Relaxed structures from a DFT study of these cases:
- MoO2Cl2 adsorbed on a full inhibitor layer of aniline (bound by aniline → C6H6N* + ½ H2; 2.6 per nm²), less one molecule per cell, on bare Mo(110)
- the reaction [C6H5N]H* + MoO2Cl2 → [C6H5N]MoO2Cl* + HCl at a full inhibitor layer of aniline (bound by aniline → C6H6N* + ½ H2; 2.6 per nm²) on bare Mo(110)
- the reaction MoO2Cl2 → MoO2Cl* + Cl* at a full inhibitor layer of aniline (bound by aniline → C6H6N* + ½ H2; 2.6 per nm²), less one molecule per cell, on bare Mo(110)
- the reaction MoO2Cl2 → MoO2Cl* + Cl* at a full inhibitor layer of aniline (bound by aniline → C6H6N* + ½ H2; 2.6 per nm²) on bare Mo(110)
- MoO2Cl2 adsorbed on a full inhibitor layer of aniline (bound by aniline → C6H6N* + ½ H2; 2.6 per nm²) on bare Mo(110)
- the reaction MoO2Cl2 → MoOCl2* + O* at a full inhibitor layer of aniline (bound by aniline → C6H6N* + ½ H2; 2.6 per nm²) on bare Mo(110)

They can include metastable forms and reference structures, such as a clean host or a free molecule. Learned potentials proposed many of the starting structures, and made any amorphous part.

A slab (C18Cl2H18Mo89N3O2), relaxed in r2SCAN+rVV10 with the first 44 atoms held:
132
Lattice="12.9631 0 0 -6.1003 11.8623 0 0 0 22.5" pbc="T T F"
Mo 6.482 0 6
Mo 9.15 0.539 6
Mo 11.819 1.078 6
Mo 1.525 1.618 6
Mo 4.194 2.157 6
Mo 6.863 2.696 6
Mo 9.532 3.235 6
Mo -0.762 3.774 6
Mo 1.906 4.314 6
Mo 4.575 4.853 6
Mo 7.244 5.392 6
Mo -3.05 5.931 6
Mo -0.381 6.47 6
Mo 2.288 7.01 6
Mo 4.957 7.549 6
Mo 7.625 8.088 6
Mo -2.669 8.627 6
Mo 0 9.166 6
Mo 2.669 9.706 6
Mo 5.338 10.245 6
Mo -4.957 10.784 6
Mo -2.288 11.323 6
Mo 0 0 8.223
Mo 2.669 0.539 8.223
Mo 5.338 1.078 8.223
Mo 8.007 1.618 8.223
Mo 10.676 2.157 8.223
Mo 0.381 2.696 8.223
Mo 3.05 3.235 8.223
Mo 5.719 3.774 8.223
Mo 8.388 4.314 8.223
Mo -1.906 4.853 8.223
Mo 0.763 5.392 8.223
Mo 3.431 5.931 8.223
Mo 6.1 6.47 8.223
Mo 8.769 7.01 8.223
Mo -1.525 7.549 8.223
Mo 1.144 8.088 8.223
Mo 3.813 8.627 8.223
Mo 6.482 9.166 8.223
Mo -3.813 9.706 8.223
Mo -1.144 10.245 8.223
Mo 1.525 10.784 8.223
Mo 4.194 11.323 8.223
Mo 11.803 1.061 10.442
Mo 1.542 1.578 10.403
Mo 6.872 2.686 10.425
Mo 9.54 3.229 10.425
Mo -0.786 3.794 10.443
Mo 4.582 4.858 10.423
Mo 2.282 7.001 10.446
Mo 4.962 7.54 10.407
Mo -4.985 10.781 10.399
Mo 6.466 0.019 10.469
Mo 9.165 0.533 10.496
Mo 4.204 2.172 10.463
Mo 1.92 4.312 10.466
Mo 7.235 5.404 10.455
Mo -3.06 5.955 10.452
Mo -0.358 6.469 10.488
Mo 7.618 8.093 10.5
Mo -2.657 8.616 10.5
Mo -0.006 9.184 10.457
Mo 2.629 9.724 10.473
Mo 5.316 10.243 10.454
Mo -2.275 11.336 10.465
Mo 0.494 2.672 12.487
Mo 2.676 0.595 12.557
Mo 3.007 3.301 12.586
Mo 5.677 3.779 12.643
Mo 8.464 4.291 12.552
Mo -1.858 4.8 12.584
Mo 3.409 5.935 12.644
Mo 6.117 6.396 12.613
Mo 3.937 8.584 12.555
Mo -3.828 9.798 12.594
Mo 1.573 10.771 12.62
Mo 6.829 11.822 12.648
Mo 5.341 1.122 12.67
Mo 8.024 1.67 12.681
Mo 10.758 2.109 12.71
Mo 0.698 5.469 12.748
Mo -1.532 7.629 12.652
Mo 1.152 8.065 12.715
Mo 6.535 9.137 12.671
Mo 4.166 11.331 12.741
Mo -1.13 10.298 12.756
Mo 8.769 6.872 12.882
O 8.058 8.619 13.973
N -0.638 4.593 14.355
N 7.324 5.959 14.384
O -2.729 7.237 14.367
N 2.747 10.571 14.392
C -0.511 3.175 14.539
C 7.107 4.535 14.547
C 0.969 1.165 14.587
C 0.841 2.627 14.626
C 2.757 9.148 14.587
C 8.234 3.645 14.749
C 4.055 8.529 14.739
Mo -2.861 9.14 14.666
C 11.489 0.899 14.84
C 6.707 1.68 14.82
C 11.307 2.336 14.847
C 5.574 2.585 14.799
C 5.778 4.013 14.814
C 4.111 7.079 14.773
C -0.151 0.311 14.854
H 1.948 0.762 14.891
C 8.033 2.219 14.909
C 2.935 6.281 14.884
C 1.637 6.947 14.857
C 1.561 8.386 14.874
H 1.608 3.216 15.13
H 9.142 4.097 15.137
H 5.045 6.659 15.129
H 6.551 0.699 15.249
H 4.638 2.223 15.214
H -0.928 5.11 15.186
H 4.849 9.104 15.21
H 2.508 11.1 15.231
H 10.704 0.302 15.298
H 5.039 4.649 15.28
H 0.817 6.42 15.331
H 7.333 6.489 15.258
H 0.709 8.881 15.318
Cl -0.998 10.541 15.261
H 10.487 2.769 15.406
H 3.001 5.328 15.399
H 6.888 11.229 15.358
H 8.768 1.653 15.469
Cl -3.947 10.096 16.544

A slab (C18Cl2H18Mo89N3O2), relaxed in r2SCAN+rVV10 with the first 44 atoms held:
132
Lattice="12.9631 0 0 -6.1003 11.8623 0 0 0 22.5" pbc="T T F"
Mo 6.482 0 6
Mo 9.15 0.539 6
Mo 11.819 1.078 6
Mo 1.525 1.618 6
Mo 4.194 2.157 6
Mo 6.863 2.696 6
Mo 9.532 3.235 6
Mo -0.762 3.774 6
Mo 1.906 4.314 6
Mo 4.575 4.853 6
Mo 7.244 5.392 6
Mo -3.05 5.931 6
Mo -0.381 6.47 6
Mo 2.288 7.01 6
Mo 4.957 7.549 6
Mo 7.625 8.088 6
Mo -2.669 8.627 6
Mo 0 9.166 6
Mo 2.669 9.706 6
Mo 5.338 10.245 6
Mo -4.957 10.784 6
Mo -2.288 11.323 6
Mo 0 0 8.223
Mo 2.669 0.539 8.223
Mo 5.338 1.078 8.223
Mo 8.007 1.618 8.223
Mo 10.676 2.157 8.223
Mo 0.381 2.696 8.223
Mo 3.05 3.235 8.223
Mo 5.719 3.774 8.223
Mo 8.388 4.314 8.223
Mo -1.906 4.853 8.223
Mo 0.763 5.392 8.223
Mo 3.431 5.931 8.223
Mo 6.1 6.47 8.223
Mo 8.769 7.01 8.223
Mo -1.525 7.549 8.223
Mo 1.144 8.088 8.223
Mo 3.813 8.627 8.223
Mo 6.482 9.166 8.223
Mo -3.813 9.706 8.223
Mo -1.144 10.245 8.223
Mo 1.525 10.784 8.223
Mo 4.194 11.323 8.223
Mo 11.807 1.059 10.446
Mo 1.543 1.576 10.404
Mo 6.874 2.683 10.428
Mo 9.545 3.228 10.427
Mo -0.785 3.798 10.444
Mo 4.58 4.858 10.42
Mo -3.061 5.954 10.446
Mo 2.284 7.002 10.443
Mo 4.957 7.541 10.406
Mo -4.979 10.778 10.405
Mo 6.465 0.015 10.457
Mo 9.176 0.53 10.487
Mo 4.206 2.172 10.467
Mo 1.918 4.311 10.465
Mo 7.236 5.398 10.454
Mo -0.36 6.47 10.486
Mo 7.613 8.09 10.501
Mo -2.662 8.618 10.483
Mo -0.018 9.173 10.465
Mo 2.63 9.724 10.47
Mo 5.33 10.238 10.473
Mo -2.271 11.339 10.461
Mo 0.489 2.678 12.485
Mo 2.662 0.58 12.551
Mo 3.005 3.302 12.589
Mo 5.677 3.787 12.644
Mo 8.457 4.28 12.57
Mo -1.877 4.836 12.598
Mo 3.394 5.943 12.638
Mo 6.105 6.417 12.592
Mo 3.933 8.585 12.571
Mo -3.784 9.756 12.574
Mo 1.56 10.783 12.606
Mo 5.344 1.133 12.67
Mo 8.018 1.656 12.653
Mo 10.762 2.117 12.711
Mo -1.561 7.583 12.7
Mo 1.148 8.079 12.695
Mo 6.537 9.156 12.682
Mo -1.142 10.321 12.736
Mo 4.159 11.336 12.742
Mo 6.84 11.823 12.66
Mo 0.701 5.47 12.754
Mo 8.68 6.918 12.806
O 8.204 8.594 14.017
N -0.634 4.606 14.353
N 7.29 6.025 14.374
N 2.717 10.594 14.385
C -0.509 3.188 14.534
C 0.964 1.173 14.598
C 0.843 2.637 14.623
C 7.099 4.601 14.561
C 2.7 9.169 14.572
O -1.909 7.548 14.723
C 11.479 0.921 14.846
C 6.768 1.743 14.813
C 11.307 2.358 14.849
C 5.607 2.614 14.792
C 8.248 3.755 14.785
C 5.776 4.049 14.81
C 4.027 7.085 14.775
C 3.992 8.536 14.75
Mo -2.818 9.121 14.761
C -0.162 0.328 14.864
H 1.941 0.769 14.906
C 8.077 2.318 14.892
C 2.835 6.304 14.881
C 1.549 6.991 14.866
C 1.491 8.427 14.867
H 1.61 3.225 15.128
H 4.95 6.651 15.141
H 4.685 2.228 15.217
H 9.129 4.225 15.209
H -0.891 5.13 15.19
H 7.277 6.578 15.232
H 2.479 11.122 15.224
H 10.692 0.329 15.308
H 6.644 0.761 15.25
H 5.016 4.665 15.269
H 0.714 6.486 15.336
H 0.638 8.932 15.299
H 4.774 9.099 15.253
Cl -1.073 10.699 15.253
H 8.826 1.748 15.428
H 10.492 2.807 15.401
H 2.89 5.352 15.399
H 6.871 11.248 15.372
Cl -4.027 10.069 16.568

A slab (C18Cl2H18Mo89N3O2), relaxed in r2SCAN+rVV10 with the first 44 atoms held:
132
Lattice="12.9631 0 0 -6.1003 11.8623 0 0 0 22.5" pbc="T T F"
Mo 6.482 0 6
Mo 9.15 0.539 6
Mo 11.819 1.078 6
Mo 1.525 1.618 6
Mo 4.194 2.157 6
Mo 6.863 2.696 6
Mo 9.532 3.235 6
Mo -0.762 3.774 6
Mo 1.906 4.314 6
Mo 4.575 4.853 6
Mo 7.244 5.392 6
Mo -3.05 5.931 6
Mo -0.381 6.47 6
Mo 2.288 7.01 6
Mo 4.957 7.549 6
Mo 7.625 8.088 6
Mo -2.669 8.627 6
Mo 0 9.166 6
Mo 2.669 9.706 6
Mo 5.338 10.245 6
Mo -4.957 10.784 6
Mo -2.288 11.323 6
Mo 0 0 8.223
Mo 2.669 0.539 8.223
Mo 5.338 1.078 8.223
Mo 8.007 1.618 8.223
Mo 10.676 2.157 8.223
Mo 0.381 2.696 8.223
Mo 3.05 3.235 8.223
Mo 5.719 3.774 8.223
Mo 8.388 4.314 8.223
Mo -1.906 4.853 8.223
Mo 0.763 5.392 8.223
Mo 3.431 5.931 8.223
Mo 6.1 6.47 8.223
Mo 8.769 7.01 8.223
Mo -1.525 7.549 8.223
Mo 1.144 8.088 8.223
Mo 3.813 8.627 8.223
Mo 6.482 9.166 8.223
Mo -3.813 9.706 8.223
Mo -1.144 10.245 8.223
Mo 1.525 10.784 8.223
Mo 4.194 11.323 8.223
Mo 11.804 1.062 10.446
Mo 1.544 1.579 10.403
Mo 6.874 2.682 10.427
Mo 9.541 3.227 10.423
Mo -0.788 3.796 10.445
Mo 4.582 4.859 10.423
Mo 2.282 7.001 10.445
Mo 4.963 7.539 10.409
Mo -4.985 10.783 10.399
Mo 6.463 0.013 10.462
Mo 9.169 0.528 10.483
Mo 4.208 2.175 10.466
Mo 1.92 4.314 10.464
Mo 7.235 5.401 10.463
Mo 9.9 5.949 10.462
Mo -0.362 6.47 10.488
Mo 7.618 8.092 10.5
Mo -2.658 8.615 10.501
Mo -0.006 9.182 10.456
Mo 2.631 9.722 10.47
Mo 5.318 10.242 10.454
Mo -2.273 11.337 10.464
Mo 0.494 2.678 12.481
Mo 2.675 0.601 12.557
Mo 8.023 1.645 12.648
Mo 3.002 3.309 12.59
Mo 8.465 4.279 12.579
Mo -1.858 4.8 12.592
Mo 3.407 5.937 12.641
Mo 6.112 6.401 12.614
Mo 3.935 8.586 12.556
Mo -3.828 9.808 12.592
Mo 1.574 10.776 12.615
Mo 5.339 1.134 12.669
Mo 10.748 2.11 12.71
Mo 5.689 3.779 12.65
Mo 0.7 5.481 12.75
Mo -1.536 7.634 12.654
Mo 1.15 8.069 12.711
Mo 6.533 9.141 12.67
Mo -1.13 10.306 12.748
Mo 4.171 11.331 12.736
Mo 6.829 11.828 12.65
Mo 8.76 6.885 12.888
O 8.061 8.636 13.973
N -0.612 4.607 14.356
N 7.3 6.024 14.395
O -2.733 7.252 14.368
N 2.756 10.585 14.388
C -0.481 3.191 14.54
C 0.979 1.169 14.582
C 0.867 2.634 14.617
C 7.117 4.6 14.576
C 2.757 9.161 14.585
C 4.049 8.532 14.741
Mo -2.851 9.158 14.663
C 6.808 1.74 14.822
C 11.333 2.362 14.847
C 5.641 2.599 14.798
C 8.273 3.764 14.791
C 5.798 4.036 14.817
C 4.09 7.08 14.774
C -0.147 0.327 14.858
H 1.956 0.759 14.885
C 11.498 0.925 14.853
C 8.112 2.324 14.889
C 2.907 6.294 14.886
C 1.616 6.972 14.863
C 1.553 8.41 14.871
H 1.645 3.216 15.115
H 5.018 6.651 15.131
H 6.689 0.752 15.249
H 4.719 2.202 15.213
H 9.149 4.244 15.217
H -0.904 5.122 15.187
H 4.847 9.1 15.212
Cl -0.995 10.592 15.245
H 2.521 11.115 15.227
H 10.71 0.338 15.317
H 5.034 4.645 15.28
H 0.791 6.456 15.341
H 7.283 6.574 15.256
H 0.704 8.916 15.31
H 8.868 1.756 15.416
H 10.518 2.816 15.396
H 2.965 5.34 15.401
H 6.887 11.243 15.359
Cl -3.931 10.109 16.546

A slab (C18Cl2H18Mo89N3O2), relaxed in r2SCAN+rVV10 with the first 44 atoms held:
132
Lattice="12.9631 0 0 -6.1003 11.8623 0 0 0 22.5" pbc="T T F"
Mo 6.482 0 6
Mo 9.15 0.539 6
Mo 11.819 1.078 6
Mo 1.525 1.618 6
Mo 4.194 2.157 6
Mo 6.863 2.696 6
Mo 9.532 3.235 6
Mo -0.762 3.774 6
Mo 1.906 4.314 6
Mo 4.575 4.853 6
Mo 7.244 5.392 6
Mo -3.05 5.931 6
Mo -0.381 6.47 6
Mo 2.288 7.01 6
Mo 4.957 7.549 6
Mo 7.625 8.088 6
Mo -2.669 8.627 6
Mo 0 9.166 6
Mo 2.669 9.706 6
Mo 5.338 10.245 6
Mo -4.957 10.784 6
Mo -2.288 11.323 6
Mo 0 0 8.223
Mo 2.669 0.539 8.223
Mo 5.338 1.078 8.223
Mo 8.007 1.618 8.223
Mo 10.676 2.157 8.223
Mo 0.381 2.696 8.223
Mo 3.05 3.235 8.223
Mo 5.719 3.774 8.223
Mo 8.388 4.314 8.223
Mo -1.906 4.853 8.223
Mo 0.763 5.392 8.223
Mo 3.431 5.931 8.223
Mo 6.1 6.47 8.223
Mo 8.769 7.01 8.223
Mo -1.525 7.549 8.223
Mo 1.144 8.088 8.223
Mo 3.813 8.627 8.223
Mo 6.482 9.166 8.223
Mo -3.813 9.706 8.223
Mo -1.144 10.245 8.223
Mo 1.525 10.784 8.223
Mo 4.194 11.323 8.223
Mo 1.538 1.588 10.408
Mo 6.876 2.677 10.432
Mo 9.561 3.221 10.425
Mo 4.583 4.852 10.412
Mo 4.955 7.535 10.4
Mo 0 9.171 10.426
Mo -4.968 10.785 10.407
Mo 9.18 0.523 10.477
Mo 11.813 1.056 10.457
Mo 4.197 2.166 10.477
Mo -0.778 3.798 10.462
Mo 1.91 4.308 10.458
Mo 7.243 5.402 10.474
Mo 9.885 5.931 10.475
Mo -0.371 6.446 10.473
Mo 2.288 7.001 10.451
Mo 7.606 8.091 10.485
Mo -2.679 8.613 10.469
Mo 2.647 9.72 10.468
Mo 5.322 10.24 10.476
Mo -2.26 11.346 10.482
Mo 0.354 11.859 10.462
Mo 0.48 2.692 12.498
Mo -3.831 9.766 12.529
Mo 2.669 0.522 12.614
Mo 7.967 1.634 12.61
Mo 3.005 3.296 12.567
Mo 5.649 3.803 12.647
Mo 8.429 4.19 12.613
Mo 3.35 5.956 12.614
Mo 6.101 6.421 12.58
Mo -1.53 7.615 12.576
Mo 1.103 8.144 12.649
Mo 3.933 8.561 12.631
Mo 6.517 9.124 12.644
Mo 1.542 10.78 12.597
Mo 6.869 11.839 12.629
Mo 10.755 2.141 12.693
Mo -1.93 4.883 12.737
Mo -1.218 10.249 12.721
Mo 5.406 1.166 12.757
Mo 0.788 5.506 12.812
Mo 4.148 11.348 12.754
Mo 8.658 6.957 12.944
O 8.105 8.752 14.036
O -2.512 6.512 14.069
N -0.502 4.585 14.379
N 7.172 6.219 14.426
N 2.687 10.675 14.397
Mo -2.866 8.469 14.543
C -0.45 3.173 14.588
C 7.05 4.805 14.602
C 2.571 9.259 14.584
C 0.858 1.068 14.696
C 0.837 2.532 14.678
C 8.151 2.596 14.735
C 3.702 7.062 14.688
Cl -1.765 11.783 14.666
C 11.338 0.995 14.835
C 6.85 1.925 14.76
C 11.293 2.439 14.845
C 5.659 2.755 14.834
C 8.255 4.048 14.807
C 5.768 4.185 14.831
C 2.409 6.37 14.799
C 3.792 8.518 14.785
C 1.304 8.624 14.85
C 12.621 0.308 14.858
C 1.211 7.195 14.885
H 1.773 0.609 15.066
H 1.666 3.083 15.12
H 4.545 6.552 15.139
H 8.931 2.034 15.232
H 4.953 4.766 15.238
H -0.823 5.111 15.196
H 0.475 9.213 15.224
H 2.419 11.224 15.213
H 10.517 0.47 15.316
H 6.819 0.989 15.311
H 4.777 2.343 15.306
H 9.069 4.534 15.338
H 6.992 6.785 15.255
H 10.513 2.967 15.378
H 2.409 5.458 15.391
H 0.336 6.795 15.381
H 4.587 8.982 15.36
H 6.584 11.206 15.352
Cl -1.858 8.637 16.639
